Relaxed point defects in Cu2CdSnSeS3 (Cm)

Each is one defect in a periodic cell, named by the atoms that it adds and removes. Nearby atoms may have rearranged, and its site needn't be the most stable one. Unless it was free, the lattice is the bulk crystal's, which may come from another functional.

Cu in place of one S atom (Cd6Cu13S17Se6Sn6, charge -2, atomic moments summing to 0.7 μB), loosely relaxed in r2SCAN:
48
Lattice="3.9577 -7.9866 -5.5176 4.0259 -7.9866 5.5165 -7.9836 -7.9866 0.0011" pbc="T T T"
Cu -1.941 -13.418 -5.045
S 1.956 -9.889 -4.296
Cd -2.363 -15.47 -3.601
Sn -2.079 -12.017 -2.939
Cd 2.006 -11.954 -2.762
Sn 1.958 -7.975 -2.768
Sn 1.892 -16.033 -2.747
S -0.18 -15.978 -1.524
Se -3.89 -15.884 -1.388
Se -0.297 -3.998 -1.383
Se 3.972 -16.081 -1.253
S 4.12 -11.993 -1.32
S -3.973 -11.946 -1.306
S 0.049 -7.925 -1.264
Se 0.066 -20.026 -1.178
Se -0.109 -11.939 -1.227
Se -4.05 -8.054 -1.152
Cu 0.004 -17.762 -0.052
Cu 0.023 -14.175 -0.101
Cu 4.058 -13.907 -0.072
Cu 4.176 -10.034 -0.145
Cu -3.483 -6.047 -0.123
Cu -0.129 -22.257 0
Cu -3.911 -13.835 -0.013
Cu 0.049 -9.844 0.032
Cu 0.105 -5.992 -0.026
Cu -0.007 -2.006 -0.018
Cu -3.974 -10.192 0.129
Cu 3.887 -17.984 0.304
S 2.165 -9.939 0.913
S 2.035 -13.907 0.996
S -1.962 -17.882 1.181
S -1.939 -14.037 1.176
S 5.948 -14.045 1.216
S -6.011 -10.04 1.184
S -1.959 -9.934 1.204
S 2.069 -5.873 1.151
S 1.834 -17.802 1.331
S -1.796 -6.09 1.303
Sn 1.543 -11.867 2.469
Cd 2.012 -8.03 2.517
Sn -2.003 -15.958 2.694
Cd 2.054 -15.725 2.707
Cd -1.639 -11.998 2.741
Sn -5.893 -11.95 2.702
Cd 5.941 -11.943 2.762
S 4.009 -8.09 4.152
S -0.422 -12.097 4.995

Cu in place of one Se atom (Cd6Cu13S18Se5Sn6, charge -1), loosely relaxed in r2SCAN:
48
Lattice="3.9577 -7.9866 -5.5176 4.0259 -7.9866 5.5165 -7.9836 -7.9866 0.0011" pbc="T T T"
S 1.899 -9.894 -4.408
S -2.074 -13.963 -4.253
Sn -2.052 -11.955 -2.869
Cd 2.057 -11.936 -2.867
Sn 2.162 -8.026 -2.809
Cd -2.416 -16.027 -2.635
S -0.082 -15.913 -1.361
S 0.04 -8.106 -1.433
Se 3.891 -15.877 -1.272
Se -0.07 -11.979 -1.267
S -3.981 -11.854 -1.34
Se -0.177 -19.915 -1.241
S 3.962 -11.821 -1.219
Se -4.047 -7.937 -1.219
Se -0.031 -4.002 -1.183
Cu 3.639 -7.93 -0.792
Cu -0.087 -17.799 -0.083
Cu 0.117 -6.227 -0.103
Cu -0.011 -22.001 0.036
Cu 3.925 -18.018 -0.04
Cu 0.056 -14.087 -0.014
Cu 3.973 -13.747 0.007
Cu -0.049 -9.89 -0.01
Cu -3.775 -13.55 0.115
Cu -4.061 -10.039 0.104
Cu -4.005 -5.872 0.128
Cu 0.012 -1.863 0.109
Cu 3.929 -10.248 0.336
S 2.337 -6.719 0.518
S 1.91 -18.059 1.086
S -1.906 -6.051 1.12
S -2.055 -17.77 1.157
S 5.948 -14.061 1.169
S -1.895 -13.969 1.209
S 1.981 -13.934 1.193
S -2.027 -9.884 1.171
S 1.865 -10.156 1.279
S -6.021 -9.95 1.264
Sn 1.832 -4.244 2.496
Cd 2.043 -16.045 2.625
Cd 5.997 -11.972 2.597
Cd 2.059 -7.986 2.669
Sn -2.083 -7.945 2.664
Sn -2.047 -15.891 2.754
Sn 1.947 -12.075 2.781
Cd -2.04 -11.903 2.773
S -3.948 -15.935 4.275
S 0.028 -11.999 4.285

Cu in place of one Se atom (Cd6Cu13S18Se5Sn6, charge -3), loosely relaxed in r2SCAN:
48
Lattice="3.9577 -7.9866 -5.5176 4.0259 -7.9866 5.5165 -7.9836 -7.9866 0.0011" pbc="T T T"
S 1.914 -9.846 -4.359
S -2.147 -14.116 -4.063
Cd 2.073 -11.914 -2.895
Sn -2.051 -12.03 -2.83
Sn 2.014 -7.916 -2.728
Cd -2.612 -16.258 -2.084
S -0.206 -8.072 -1.471
S 4.127 -11.993 -1.427
Se 3.935 -16.015 -1.272
S -0.046 -15.949 -1.331
Se -0.039 -11.964 -1.254
S -3.958 -11.894 -1.263
Se -0.1 -19.954 -1.217
Se -4.087 -7.944 -1.239
Se -0.127 -3.967 -1.196
Cu 3.297 -7.943 -0.542
Cu 4.362 -10.107 -0.243
Cu -0.113 -6.199 -0.202
Cu 4.003 -13.834 -0.083
Cu 3.979 -18.13 0.012
Cu 0.016 -17.822 -0.039
Cu 0.039 -14.077 0.007
Cu 0.097 -9.839 -0.022
Cu 0.019 -22.04 0.112
Cu -4.022 -10.002 0.107
Cu 0.02 -1.842 0.096
Cu -3.849 -13.633 0.165
Cu -4.145 -5.961 0.255
S 2.055 -6.452 0.603
S 2.299 -9.757 0.744
S 1.962 -18.121 1.142
S 5.923 -14.01 1.125
S 2.028 -13.88 1.105
S -1.926 -14.008 1.227
S -1.944 -9.937 1.191
S -2.012 -6.08 1.177
S -1.904 -17.929 1.252
S -6.004 -9.729 1.293
Sn -5.903 -12.051 2.331
Cd 1.898 -15.96 2.495
Sn 1.842 -11.787 2.573
Cd 2.036 -8.035 2.609
Sn -2.073 -15.971 2.721
Cd 5.965 -12.055 2.728
Sn -2.074 -8 2.701
Cd -1.921 -11.938 2.846
S -3.979 -15.924 4.24
S 0.028 -12.124 4.404

Cu in place of one Se atom (Cd6Cu13S18Se5Sn6, charge -2, atomic moments summing to 0.7 μB), loosely relaxed in r2SCAN:
48
Lattice="3.9577 -7.9866 -5.5176 4.0259 -7.9866 5.5165 -7.9836 -7.9866 0.0011" pbc="T T T"
S 1.887 -9.91 -4.424
S -2.073 -13.997 -4.242
Sn -2.053 -11.986 -2.878
Cd 2.06 -11.922 -2.869
Sn 2.11 -8.043 -2.766
Cd -2.422 -16.054 -2.491
S -0.026 -15.919 -1.355
S -0.069 -8.102 -1.427
Se 3.922 -15.887 -1.27
Se -0.073 -11.974 -1.273
S -3.967 -11.851 -1.331
Se -0.191 -19.926 -1.249
S 3.962 -11.819 -1.224
Se -4.053 -7.935 -1.23
Se -0.035 -3.999 -1.186
Cu 3.669 -7.89 -0.797
Cu 3.929 -18.033 -0.05
Cu -0.087 -17.809 -0.088
Cu 0.118 -6.226 -0.107
Cu -0.011 -22.004 0.042
Cu 0.045 -14.082 -0.023
Cu 3.973 -13.749 0
Cu -0.052 -9.886 0
Cu -3.751 -13.568 0.086
Cu -4.066 -10.029 0.104
Cu -4.012 -5.885 0.135
Cu 0.015 -1.862 0.107
Cu 3.961 -10.206 0.299
S 2.325 -6.694 0.508
S 1.913 -18.082 1.075
S -1.906 -6.041 1.134
S -2.027 -17.802 1.194
S 5.933 -14.06 1.163
S -1.892 -13.961 1.229
S 1.977 -13.918 1.173
S 1.887 -10.137 1.244
S -2.032 -9.895 1.192
S -6.018 -9.91 1.269
Sn 1.82 -4.218 2.461
Cd 1.999 -16.042 2.582
Cd 6.008 -11.997 2.609
Cd 2.072 -7.965 2.648
Sn -2.055 -7.941 2.673
Sn -2.05 -15.897 2.75
Sn 1.957 -12.055 2.76
Cd -2.042 -11.905 2.792
S -3.951 -15.935 4.273
S 0.039 -12.015 4.275

Cu in place of one Se atom (Cd6Cu13S18Se5Sn6, charge -4, atomic moments summing to 0.8 μB), loosely relaxed in r2SCAN:
48
Lattice="3.9577 -7.9866 -5.5176 4.0259 -7.9866 5.5165 -7.9836 -7.9866 0.0011" pbc="T T T"
S 1.91 -9.871 -4.362
S -2.179 -14.109 -4.052
Sn -2.056 -12.013 -2.85
Cd 2.081 -11.914 -2.864
Sn 2.01 -7.959 -2.697
Cd -2.597 -16.2 -2.063
S -0.244 -8.053 -1.475
S 4.102 -12.002 -1.371
S -0.018 -15.954 -1.336
Se 3.991 -16.027 -1.285
Se -0.056 -11.969 -1.254
S -3.946 -11.87 -1.274
Se -0.132 -19.954 -1.24
Se -4.079 -7.959 -1.23
Se -0.129 -3.955 -1.199
Cu 3.337 -7.975 -0.547
Cu 4.395 -10.12 -0.218
Cu -0.095 -6.183 -0.188
Cu 0.003 -17.837 -0.053
Cu 4.018 -13.865 -0.055
Cu 3.98 -18.137 0.003
Cu 0.058 -14.091 0.01
Cu 0.067 -9.822 -0.041
Cu 0.011 -22.037 0.084
Cu -3.775 -13.675 0.058
Cu -4.032 -10.009 0.142
Cu 0.024 -1.835 0.088
Cu -4.153 -6.016 0.303
S 2.118 -6.417 0.544
S 2.283 -9.747 0.653
S 1.956 -18.095 1.135
S 2.038 -13.868 1.108
S -1.905 -13.999 1.231
S 5.933 -14.033 1.152
S -1.945 -9.946 1.21
S -1.997 -6.083 1.201
S -1.891 -17.929 1.268
S -6.013 -9.675 1.306
Sn 1.998 -4.052 2.309
Cd 1.878 -15.933 2.48
Cd 2.055 -8.026 2.513
Sn 1.77 -11.739 2.599
Sn -2.07 -15.96 2.727
Cd 5.956 -12.063 2.738
Sn -2.038 -8.003 2.716
Cd -1.92 -11.951 2.872
S 3.98 -7.933 4.219
S -0.028 -12.172 4.484

Cu in place of one Cd atom (Cd5Cu13S18Se6Sn6, charge -1), loosely relaxed in r2SCAN:
48
Lattice="3.9577 -7.9866 -5.5176 4.0259 -7.9866 5.5165 -7.9836 -7.9866 0.0011" pbc="T T T"
S 1.936 -9.898 -4.359
S -2.038 -14.075 -4.244
Cu -1.904 -15.987 -2.889
Sn -2.059 -12.067 -2.87
Cd 2.027 -11.987 -2.869
Sn 2.031 -7.99 -2.802
Se -3.86 -15.956 -1.368
S -0.129 -15.99 -1.412
Se 3.898 -15.976 -1.262
S -3.949 -11.964 -1.292
Se -0.067 -11.978 -1.255
S 4.045 -11.969 -1.311
Se -4.04 -7.981 -1.255
S 0.058 -7.978 -1.32
Se -0.061 -19.982 -1.238
Se -0.054 -3.956 -1.227
Cu -0.006 -14.154 -0.051
Cu 3.974 -18.105 0.005
Cu -0.027 -17.825 -0.032
Cu -3.983 -13.907 -0.035
Cu 3.994 -13.862 0
Cu -4.044 -10.091 0.049
Cu 3.997 -10.035 -0.047
Cu 0.004 -9.864 0.004
Cu 0.007 -6.102 0.011
Cu 0.048 -22.098 0.062
Cu -4.037 -5.903 0.067
Cu 0.03 -1.865 0.086
S 1.958 -18.087 1.141
S -2.006 -14.062 1.144
S 1.966 -13.91 1.131
S 1.997 -10.057 1.142
S -2.02 -17.895 1.155
S 5.978 -14.067 1.154
S -2.013 -9.903 1.152
S -2.009 -6.079 1.151
S 1.998 -5.884 1.151
S -5.986 -9.886 1.27
Cd 2.074 -16.005 2.623
Cd -1.939 -11.986 2.648
Sn -5.99 -11.893 2.648
Cd 2.041 -7.97 2.643
Cd -1.93 -19.976 2.654
Sn -2.014 -15.976 2.676
Sn 1.982 -11.988 2.673
Sn -2.113 -7.99 2.696
S -3.921 -15.974 4.213
S 0.072 -12.009 4.22

Cu in place of one Sn atom (Cd6Cu13S18Se6Sn5, charge -3), relaxed in r2SCAN:
48
Lattice="3.9577 -7.9866 -5.5176 4.0259 -7.9866 5.5165 -7.9836 -7.9866 0.0011" pbc="T T T"
S -2.04 -13.924 -4.366
S 1.952 -9.945 -4.35
Cd 2.011 -12.146 -2.955
Sn 1.954 -8.011 -2.857
Cd -1.774 -15.975 -2.78
Sn -2.021 -11.997 -2.83
S 0.177 -15.963 -1.319
Se 3.767 -15.988 -1.334
S -3.947 -11.961 -1.302
S 4.024 -11.989 -1.317
S 0.053 -7.977 -1.314
Se 3.971 -7.975 -1.277
Se -0.043 -3.993 -1.256
Se -0.045 -19.961 -1.241
Se -0.034 -11.95 -1.239
Se -4.04 -7.993 -1.238
Cu 4.006 -18.019 -0.072
Cu 3.967 -13.951 -0.086
Cu -0.003 -22.097 0.007
Cu 0.027 -17.801 -0.018
Cu -0.011 -14.12 -0.031
Cu -3.982 -13.86 0.01
Cu 3.983 -10.105 -0.002
Cu 0.005 -1.876 0.013
Cu -3.934 -10.103 0.103
Cu -0.049 -9.836 0.073
Cu -0.034 -6.134 0.074
Cu -3.928 -5.892 0.07
S 2.002 -18.072 1.141
S 5.955 -14.067 1.138
S 1.975 -13.892 1.136
S 1.985 -10.045 1.145
S -2.012 -17.91 1.152
S -2.009 -14.012 1.186
S -5.996 -10.054 1.17
S -2.002 -9.781 1.224
S -1.996 -6.19 1.199
S 1.992 -5.924 1.156
Cd -1.921 -19.988 2.639
Cd 2.062 -15.981 2.627
Cd -1.921 -11.816 2.58
Cu -2.087 -7.976 2.641
Sn -1.996 -15.965 2.662
Sn 1.963 -11.975 2.676
Sn 1.987 -4.003 2.682
Cd 1.909 -7.995 2.754
S -3.923 -15.982 4.183
S 0.065 -11.996 4.223

Cu in place of one Sn atom (Cd6Cu13S18Se6Sn5, charge -2, atomic moments summing to 0.9 μB), relaxed in r2SCAN:
48
Lattice="3.9577 -7.9866 -5.5176 4.0259 -7.9866 5.5165 -7.9836 -7.9866 0.0011" pbc="T T T"
S -2.041 -13.917 -4.368
S 1.96 -9.946 -4.341
Cd 2.015 -12.136 -2.938
Cd -1.786 -15.972 -2.802
Sn -2.026 -11.997 -2.833
Sn 1.962 -8.013 -2.849
Se -0.043 -19.95 -1.25
Se 3.775 -15.992 -1.32
S 0.191 -15.934 -1.339
S -3.948 -11.969 -1.302
S 4.029 -11.997 -1.311
S 0.058 -7.98 -1.301
Se 3.98 -7.984 -1.279
Se -0.041 -11.952 -1.246
Se -4.044 -7.984 -1.241
Se -0.047 -3.998 -1.243
Cu 4.013 -18.016 -0.056
Cu 3.964 -13.953 -0.07
Cu -0.002 -22.086 -0.002
Cu 0.026 -17.781 -0.034
Cu -0.024 -14.116 -0.031
Cu -4.001 -13.873 0.011
Cu 3.988 -10.105 0
Cu -3.933 -5.867 0.05
Cu 0.008 -1.874 0.012
Cu -3.931 -10.095 0.081
Cu -0.043 -9.848 0.067
Cu -0.064 -6.119 0.073
S 2.001 -18.066 1.147
S -1.997 -17.895 1.139
S 5.961 -14.076 1.139
S 1.972 -13.896 1.147
S -2.015 -14.019 1.177
S -5.987 -10.059 1.167
S 1.993 -10.056 1.152
S -1.999 -9.792 1.213
S -2.033 -6.203 1.213
S 1.976 -5.933 1.166
Cd -1.921 -19.988 2.633
Cd 2.066 -15.982 2.64
Cd -1.913 -11.833 2.58
Cu -2.061 -8.001 2.647
Sn -1.994 -15.96 2.67
Sn 1.966 -11.984 2.678
Sn 1.983 -4.001 2.681
Cd 1.911 -8.011 2.751
S -3.925 -15.98 4.182
S 0.068 -11.976 4.22

Cd in place of one S atom (Cd7Cu12S17Se6Sn6, charge +2), relaxed in r2SCAN:
48
Lattice="3.9577 -7.9866 -5.5176 4.0259 -7.9866 5.5165 -7.9836 -7.9866 0.0011" pbc="T T T"
S -1.986 -13.823 -4.432
S 1.9 -9.906 -4.386
Cd -2.341 -15.982 -3.258
Cd 2.054 -11.989 -2.922
Sn 1.918 -7.993 -2.869
Sn 1.727 -15.962 -2.816
Sn -2.056 -12.002 -2.793
Se -0.009 -19.982 -1.296
Se 3.801 -15.966 -1.289
S -3.975 -11.99 -1.3
S 4.019 -11.981 -1.3
S 0.073 -7.968 -1.277
Se 3.957 -7.98 -1.257
Se -0.028 -11.957 -1.249
Se -4.044 -7.975 -1.196
Se -0.037 -3.972 -1.224
Cd -0.449 -15.982 -0.853
Cu 3.94 -18.043 -0.051
Cu 3.969 -13.895 -0.053
Cu 0.016 -22.083 0.032
Cu -4.076 -13.865 -0.004
Cu -3.922 -10.116 0.009
Cu 3.913 -10.107 -0.021
Cu 0.025 -9.855 0.009
Cu 0.013 -6.076 0.009
Cu -3.891 -5.839 -0.011
Cu -0.034 -1.867 0.032
Cu -0.055 -18.306 0.392
Cu -0.049 -13.654 0.419
S -2.09 -17.889 1.136
S -2.08 -14.121 1.131
S 5.96 -14.068 1.11
S -5.969 -10.149 1.078
S -1.972 -9.875 1.133
S -1.968 -6.077 1.142
S 2.002 -18.046 1.207
S 2.024 -13.894 1.205
S 1.98 -10.036 1.169
S 1.972 -5.932 1.184
Cd 6.034 -12.043 2.64
Cd -1.886 -11.942 2.587
Cd 2.068 -15.974 2.717
Sn 1.996 -11.941 2.709
Cd 1.978 -7.987 2.696
Sn 1.964 -4.01 2.694
Sn -2.018 -16.001 2.76
S -3.958 -15.969 4.232
S 0.069 -11.959 4.2

Cd in place of one S atom (Cd7Cu12S17Se6Sn6, charge -2), loosely relaxed in r2SCAN:
48
Lattice="3.9577 -7.9866 -5.5176 4.0259 -7.9866 5.5165 -7.9836 -7.9866 0.0011" pbc="T T T"
Cd -2.034 -14.085 -4.822
S 1.888 -9.899 -4.346
Cd -2.001 -16.033 -3.076
Sn -1.88 -11.929 -2.97
Sn 1.832 -15.975 -2.796
Sn 1.935 -8.001 -2.791
Cd 2.033 -11.921 -2.745
S -0.065 -16.09 -1.281
Se -4.013 -15.913 -1.276
Se 3.893 -15.891 -1.302
S -3.842 -11.886 -1.344
S 4.065 -11.94 -1.323
Se -0.041 -4.005 -1.312
S 0.055 -7.965 -1.216
Se -4.103 -7.948 -1.24
Se -0.017 -11.912 -1.127
Se 0.579 -20.216 -0.599
Cu -3.488 -5.828 -0.401
Cu -0.549 -22.279 -0.315
Cu -0.071 -14.126 -0.092
Cu -4.006 -13.766 -0.051
Cu 4.014 -10.055 -0.063
Cu 3.958 -17.987 -0.002
Cu 3.894 -13.785 -0.024
Cu -4.056 -10.096 0.044
Cu -0.14 -1.934 -0.005
Cu -0.071 -9.841 0.095
Cu -0.02 -6.042 0.054
Cu 0.096 -17.895 0.192
S -6.128 -10.114 0.982
S -1.997 -17.887 1.135
S -2.045 -14.012 1.122
S 1.888 -13.837 1.139
S 2.008 -9.974 1.104
S 1.983 -5.825 1.074
S 5.812 -14.055 1.206
S -2.083 -9.91 1.198
S -1.984 -6.024 1.221
S 2.092 -17.708 1.277
Cd 1.928 -7.847 2.482
Sn -2.071 -15.947 2.627
Sn 2.039 -11.884 2.583
Cd -1.813 -19.939 2.683
Cd -2.012 -12.002 2.707
Cd 2.091 -15.756 2.765
Sn -5.684 -11.863 2.772
S 3.918 -8.132 4.065
S 0.15 -11.848 4.153

Cd in place of one S atom (Cd7Cu12S17Se6Sn6, charge -4), relaxed in r2SCAN:
48
Lattice="3.9577 -7.9866 -5.5176 4.0259 -7.9866 5.5165 -7.9836 -7.9866 0.0011" pbc="T T T"
S -2.072 -13.877 -4.487
S 1.903 -9.815 -4.388
Cd -1.488 -15.971 -3.105
Cd 2.039 -11.9 -3.025
Sn -2.103 -12.035 -2.876
Sn 1.524 -15.937 -2.73
Sn 2.135 -8.024 -2.571
Cd 1.826 -4.485 -2.642
Se 3.823 -16.034 -1.434
S 4.001 -12.019 -1.397
Se -0.077 -11.736 -1.376
S -0.17 -7.849 -1.428
S -3.978 -12.011 -1.35
Se -0.113 -19.902 -1.247
Se -4.05 -8.004 -1.188
Se -3.168 -15.956 -1.1
Se -0.054 -3.954 -0.935
Cd -0.501 -15.902 -0.248
Cu 4.005 -18.026 -0.073
Cu 3.865 -13.981 -0.096
Cu 4.001 -10.093 -0.101
Cu -3.944 -5.849 -0.077
Cu -0.102 -22.098 -0.027
Cu -4.02 -13.908 -0.033
Cu -3.942 -10.148 -0.015
Cu -0.022 -9.616 0.004
Cu -0.036 -1.729 -0.038
Cu -0.053 -6.164 0.092
Cu -0.368 -13.275 0.402
Cu -0.243 -18.429 0.629
S 1.598 -14.299 0.605
S 1.985 -9.947 0.982
S 1.925 -18.111 1.096
S 5.84 -14.245 1.08
S -5.968 -10.093 1.103
S 1.99 -6.053 1.123
S -2.002 -9.796 1.164
S -2.049 -6.063 1.226
S -2.311 -18.449 1.427
S -2.282 -13.519 1.411
Sn -1.83 -15.998 2.383
Cd 1.901 -15.917 2.548
Sn 2.268 -12.151 2.471
Sn 1.97 -4.065 2.592
Cd 2.117 -8.118 2.699
Cd -1.786 -11.608 2.908
S -3.806 -15.916 4.112
S 0.292 -11.949 4.189

Cd in place of one S atom (Cd7Cu12S17Se6Sn6, charge -3, atomic moments summing to 0.7 μB), loosely relaxed in r2SCAN:
48
Lattice="3.9577 -7.9866 -5.5176 4.0259 -7.9866 5.5165 -7.9836 -7.9866 0.0011" pbc="T T T"
S -2.076 -13.876 -4.497
S 1.85 -9.835 -4.368
Cd -1.563 -15.999 -3.164
Cd 2.04 -11.912 -3.002
Sn -2.07 -12.057 -2.857
Sn 1.495 -15.925 -2.807
Cd 1.889 -4.384 -2.679
Sn 2.165 -7.987 -2.627
Se 3.75 -16.013 -1.441
S 4.007 -12.01 -1.368
S -0.102 -7.877 -1.414
Se -0.093 -19.912 -1.266
S -3.951 -12.029 -1.326
Se -0.063 -11.79 -1.324
Se -4.076 -7.998 -1.198
Se -3.074 -15.959 -1.045
Se -0.059 -3.936 -1.023
Cd -0.407 -15.912 -0.333
Cu 3.985 -18.026 -0.112
Cu 3.811 -13.963 -0.082
Cu 4.06 -10.089 -0.105
Cu -3.942 -5.831 -0.09
Cu -0.132 -22.054 0.022
Cu -4.013 -13.929 -0.045
Cu -3.948 -10.146 -0.015
Cu 0.024 -9.658 0.001
Cu -0.033 -6.128 0.034
Cu -0.088 -1.784 0.042
Cu -0.383 -13.331 0.43
Cu -0.151 -18.403 0.566
S 1.584 -14.316 0.712
S 2.04 -9.965 0.994
S 1.98 -18.131 1.123
S 5.796 -14.16 1.081
S -5.993 -10.135 1.076
S -1.99 -9.808 1.125
S 1.986 -6.032 1.109
S -2.031 -6.039 1.171
S -2.184 -18.31 1.392
S -2.285 -13.615 1.44
Sn 2.252 -12.158 2.443
Sn -2.031 -15.966 2.574
Cd 1.954 -15.98 2.603
Sn 1.969 -4.071 2.611
Cd 2.011 -8.098 2.677
Cd -1.784 -11.615 2.861
S 0.294 -11.943 4.147
S -3.953 -15.929 4.212

Cd in place of one S atom (Cd7Cu12S17Se6Sn6, charge -5, atomic moments summing to 0.8 μB), loosely relaxed in r2SCAN:
48
Lattice="3.9577 -7.9866 -5.5176 4.0259 -7.9866 5.5165 -7.9836 -7.9866 0.0011" pbc="T T T"
S -2.065 -13.863 -4.481
S 1.901 -9.846 -4.388
Cd -1.475 -15.937 -3.088
Cd 2.075 -11.909 -2.974
Sn -2.104 -12.013 -2.894
Sn 1.536 -15.911 -2.728
Sn 2.136 -8.06 -2.577
Cd 1.832 -4.489 -2.616
Se 3.831 -16.023 -1.428
Se -0.091 -11.747 -1.382
S -0.173 -7.894 -1.448
S -3.961 -11.991 -1.349
Se -0.141 -19.888 -1.243
S 3.897 -12.027 -1.24
Se -4.008 -7.962 -1.21
Se -3.159 -15.985 -1.107
Se -0.04 -3.939 -0.907
Cd -0.502 -15.929 -0.246
Cu -0.098 -22.058 -0.052
Cu 3.999 -18.04 -0.095
Cu -3.994 -13.921 -0.107
Cu -3.939 -5.819 -0.055
Cu 3.866 -13.983 -0.037
Cu -3.93 -10.119 -0.042
Cu 3.994 -10.091 -0.033
Cu -0.026 -9.644 0.01
Cu -0.011 -1.703 0.002
Cu -0.037 -6.193 0.063
Cu -0.376 -13.282 0.404
Cu -0.231 -18.443 0.624
S 1.565 -14.33 0.571
S 1.959 -10.008 1.041
S 2.036 -6.208 0.985
S 1.942 -18.099 1.083
S 5.858 -14.243 1.105
S -5.931 -9.95 1.053
S -2 -9.786 1.175
S -2.019 -6.048 1.213
S -2.3 -13.475 1.394
S -2.288 -18.456 1.46
Sn -1.844 -15.965 2.382
Cd 1.914 -15.91 2.518
Sn 2.288 -12.197 2.486
Sn 1.86 -4.088 2.524
Cd 2.108 -8.106 2.675
Cd -1.842 -11.595 2.94
S -3.823 -15.898 4.115
S 0.283 -11.951 4.161

Cd in place of one Se atom (Cd7Cu12S18Se5Sn6, charge -2), loosely relaxed in r2SCAN:
48
Lattice="3.9577 -7.9866 -5.5176 4.0259 -7.9866 5.5165 -7.9836 -7.9866 0.0011" pbc="T T T"
S 1.85 -9.931 -4.455
S -2.086 -13.932 -4.328
Sn -2.057 -11.971 -2.888
Cd 2.03 -11.908 -2.871
Sn 1.979 -8.068 -2.763
Cd -2.105 -15.968 -2.663
S -0.18 -8.097 -1.403
Se -0.244 -19.94 -1.284
S 0.095 -15.932 -1.318
Se 3.957 -15.872 -1.251
Se -0.092 -11.977 -1.263
S -3.957 -11.868 -1.32
S 3.928 -11.789 -1.225
Se -4.034 -7.92 -1.242
Se -0.056 -4 -1.176
Cd -3.936 -15.996 -0.763
Cu 3.91 -18.031 -0.064
Cu -0.127 -17.848 -0.102
Cu 0.103 -6.224 -0.115
Cu -0.067 -22.005 0.015
Cu 0.01 -14.071 -0.014
Cu 3.949 -13.709 -0.003
Cu -0.06 -9.886 0.011
Cu -4.042 -10.016 0.052
Cu -3.998 -5.875 0.106
Cu -0.015 -1.86 0.092
Cu -3.789 -13.481 0.208
Cu 3.97 -10.391 0.482
S 2.285 -6.622 0.563
S 1.895 -18.087 1.051
S 5.889 -14.07 1.139
S -1.924 -6.034 1.147
S 1.959 -13.894 1.157
S -6.007 -9.883 1.184
S -2.042 -9.901 1.203
S -1.996 -17.865 1.27
S -1.896 -13.969 1.268
S 1.867 -10.125 1.264
Sn 1.75 -4.172 2.409
Cd 1.965 -16.033 2.523
Cd 6.009 -12.079 2.656
Cd 2.072 -7.954 2.656
Sn -1.986 -7.942 2.668
Sn -2.047 -15.914 2.78
Sn 1.945 -12.057 2.765
Cd -2.056 -11.899 2.809
S -3.962 -15.939 4.274
S 0.03 -12.005 4.26

Cd in place of one Se atom (Cd7Cu12S18Se5Sn6, charge -4), loosely relaxed in r2SCAN:
48
Lattice="3.9577 -7.9866 -5.5176 4.0259 -7.9866 5.5165 -7.9836 -7.9866 0.0011" pbc="T T T"
S 1.889 -9.929 -4.391
S -2.205 -14.002 -4.194
Sn -2.063 -11.97 -2.886
Cd 2.054 -11.923 -2.807
Cd 1.885 -4.134 -2.76
Sn 1.92 -8.041 -2.739
Cd -2.232 -15.991 -2.429
Se -0.312 -19.98 -1.381
S -0.251 -8.01 -1.437
S 0.106 -15.968 -1.318
Se 4.044 -16.046 -1.297
Se -0.101 -11.98 -1.251
S -3.95 -11.839 -1.324
S 3.946 -12.038 -1.166
Se -4.06 -7.949 -1.203
Se -0.184 -3.953 -1.233
Cd 3.798 -8.013 -0.656
Cu -0.037 -17.923 -0.144
Cu 0.021 -9.822 -0.073
Cu 0.023 -6.14 -0.147
Cu -0.064 -22.008 -0.007
Cu 3.951 -18.129 -0.001
Cu 0.073 -14.09 0.007
Cu 3.984 -13.967 0.017
Cu 0.004 -1.851 0.048
Cu -3.641 -13.522 0.094
Cu -3.979 -10.036 0.117
Cu 4.261 -10.439 0.285
Cu -4.072 -6.026 0.316
S 2.261 -6.248 0.596
S 2.2 -9.677 0.677
S 1.909 -18.064 1.103
S 2.01 -13.903 1.149
S 5.921 -14.087 1.166
S -1.943 -9.96 1.225
S -5.983 -9.701 1.193
S -1.948 -6.076 1.217
S -1.845 -17.942 1.313
S -1.839 -13.989 1.289
Sn 1.628 -4.048 2.285
Cd 1.87 -15.947 2.502
Cd 2.074 -7.929 2.479
Sn 1.637 -11.743 2.614
Sn -1.959 -8.005 2.697
Sn -2.043 -15.955 2.768
Cd -1.992 -11.943 2.928
S 3.975 -7.94 4.204
S -0.113 -12.173 4.541

Cd in place of one Se atom (Cd7Cu12S18Se5Sn6, charge -1, atomic moments summing to 0.7 μB), loosely relaxed in r2SCAN:
48
Lattice="3.9577 -7.9866 -5.5176 4.0259 -7.9866 5.5165 -7.9836 -7.9866 0.0011" pbc="T T T"
S 1.84 -9.92 -4.467
S -2.096 -13.926 -4.32
Sn -2.056 -11.957 -2.879
Cd 1.995 -11.913 -2.896
Sn 2.025 -8.028 -2.868
Cd -2.09 -15.986 -2.74
S -0.044 -8.087 -1.402
Se -0.225 -19.924 -1.286
S 0.051 -15.923 -1.324
Se 3.922 -15.862 -1.253
Se -0.094 -11.966 -1.26
S -3.971 -11.876 -1.337
S 3.896 -11.771 -1.239
Se -4.03 -7.945 -1.217
Se -0.055 -4.015 -1.183
Cd 3.957 -8.022 -0.756
Cu 3.883 -18.026 -0.068
Cu -0.105 -17.834 -0.088
Cu 0.117 -6.217 -0.077
Cu -0.06 -21.993 0.001
Cu 0.05 -14.061 -0.023
Cu 3.918 -13.692 -0.022
Cu -0.062 -9.876 0.011
Cu -4.064 -10.057 0.079
Cu -4.011 -5.883 0.104
Cu -0.03 -1.885 0.082
Cu -3.73 -13.478 0.184
Cu 3.962 -10.388 0.473
S 2.321 -6.537 0.655
S 1.894 -18.064 1.077
S 5.886 -14.039 1.097
S -1.929 -6.042 1.132
S -2.008 -17.84 1.239
S 1.968 -13.914 1.187
S -6.041 -9.971 1.206
S -2.044 -9.894 1.186
S -1.864 -13.992 1.251
S 1.863 -10.135 1.279
Sn 1.752 -4.22 2.481
Cd 2.019 -16.034 2.595
Cd 5.994 -12.058 2.637
Cd 2.069 -7.988 2.687
Sn -2.013 -7.943 2.659
Sn -2.039 -15.918 2.787
Sn 1.932 -12.069 2.782
Cd -2.05 -11.908 2.776
S -3.949 -15.945 4.288
S 0.011 -12.004 4.274
